Relaxed crystal structures

TlF (P4/nmm), relaxed in r2SCAN:
{"group": "P4/nmm", "origin": 2, "cell": {"a": 3.697, "c": 6.313}, "sites": [["Tl", "2c", 0.25, 0.25, 0.2489], ["F", "2c", 0.25, 0.25, 0.633]]}

TlVOF4 (P4), relaxed in r2SCAN:
{"group": "P4", "cell": {"a": 5.368, "c": 4.024}, "sites": [["Tl", "1b", 0.5, 0.5, 0.5], ["V", "1a", 0, 0, 0.0756], ["O", "1a", 0, 0, 0.4693], ["F", "4d", 0.273, 0.1858, -0.0126]]}

TlVO2F2 (Amm2), relaxed in r2SCAN:
{"group": "Amm2", "cell": {"a": 6.26, "b": 5.261, "c": 5.445}, "sites": [["Tl", "2b", 0.5, 0, 0.52], ["V", "2a", 0, 0, 0.0366], ["O", "4d", 0, 0.2458, 0.2206], ["F", "4c", 0.2928, 0, -0.0342]]}

TlMoO2F3 (P21), relaxed in r2SCAN:
{"group": "P2_1", "cell": {"a": 5.574, "b": 7.773, "c": 5.247, "beta": 92.23}, "sites": [["Tl", "2a", 0.5122, 0.25, 0.432], ["Mo", "2a", 0.0212, 0.0225, 0.0224], ["O", "2a", 0.0349, 0.2356, 0.1141], ["O", "2a", 0.2733, -0.0636, 0.1671], ["F", "2a", -0.2807, 0.0321, -0.191], ["F", "2a", -0.1921, -0.0611, 0.2669], ["F", "2a", 0.1595, 0.0412, -0.3023]]}

TlWO2F3 (P21), relaxed in r2SCAN:
{"group": "P2_1", "cell": {"a": 5.692, "b": 7.574, "c": 5.368, "beta": 93.2}, "sites": [["Tl", "2a", 0.5107, 0.25, 0.4359], ["W", "2a", 0.0234, 0.0151, 0.0213], ["O", "2a", 0.0276, 0.2451, 0.0886], ["O", "2a", 0.2789, -0.0519, 0.1837], ["F", "2a", -0.277, 0.0337, -0.1894], ["F", "2a", -0.1821, -0.0515, 0.2705], ["F", "2a", 0.1609, 0.0335, -0.2915]]}

TlTiOF3 (Pmm2), relaxed in r2SCAN:
{"group": "Pmm2", "cell": {"a": 6.426, "b": 3.892, "c": 3.805}, "sites": [["Tl", "1d", 0.5, 0.5, 0.52], ["Ti", "1a", 0, 0, -0.0046], ["O", "1a", 0, 0, 0.4415], ["F", "1b", 0, 0.5, -0.0614], ["F", "2e", 0.2952, 0, -0.0612]]}

TlVO2F2 (P21), relaxed in r2SCAN:
{"group": "P2_1", "cell": {"a": 4.768, "b": 5.419, "c": 7.623, "beta": 106.49}, "sites": [["Tl", "2a", 0.6789, 0.755, 0.3161], ["V", "2a", 0.1611, 0.2538, 0.1495], ["O", "2a", 0.4962, 0.2538, 0.1492], ["O", "2a", 0.0042, -0.009, 0.0045], ["F", "2a", 0.1646, 0.0365, 0.3431], ["F", "2a", 0.169, 0.4774, 0.3389]]}

TlVO2F2 (P21), relaxed in PBE0:
{"group": "P2_1", "cell": {"a": 5.11, "b": 5.374, "c": 7.804, "beta": 107.2}, "sites": [["Tl", "2a", 0.6888, 0.755, 0.3232], ["V", "2a", 0.1531, 0.2607, 0.1475], ["O", "2a", 0.4619, 0.2581, 0.1476], ["O", "2a", 0.0123, -0.0214, 0.0058], ["F", "2a", 0.1297, 0.0481, 0.3327], ["F", "2a", 0.1739, 0.4891, 0.3315]]}

TlVO2F2 (Pmc21), relaxed in r2SCAN:
{"group": "Pmc2_1", "cell": {"a": 6.271, "b": 3.779, "c": 7.571}, "sites": [["Tl", "2b", 0.5, 0.4329, 0.26], ["V", "2a", 0, 0.0575, -0.002], ["O", "2a", 0, 0.4867, 0.029], ["O", "2a", 0, -0.0106, 0.2834], ["F", "4c", 0.2923, -0.0172, 0.0336]]}

TlVO2F2 (Ama2), relaxed in r2SCAN:
{"group": "Ama2", "cell": {"a": 5.41, "b": 14.407, "c": 4.851}, "sites": [["Tl", "4b", 0.25, 0.153, 0], ["V", "4b", 0.25, 0.4255, 0.0297], ["O", "4a", 0, 0, 0.4209], ["O", "4b", 0.25, 0.4324, 0.3575], ["F", "8c", 0.029, 0.3274, 0.9635]]}

TlVO2F2 (Pbcm), relaxed in r2SCAN:
{"group": "Pbcm", "cell": {"a": 4.856, "b": 14.412, "c": 5.411}, "sites": [["Tl", "4d", 0.77, 0.0969, 0.75], ["V", "4d", 0.2974, 0.1755, 0.25], ["O", "4c", 0.1893, 0.25, 0], ["O", "4d", 0.6248, 0.1819, 0.25], ["F", "8e", 0.2289, 0.0775, 0.0292]]}
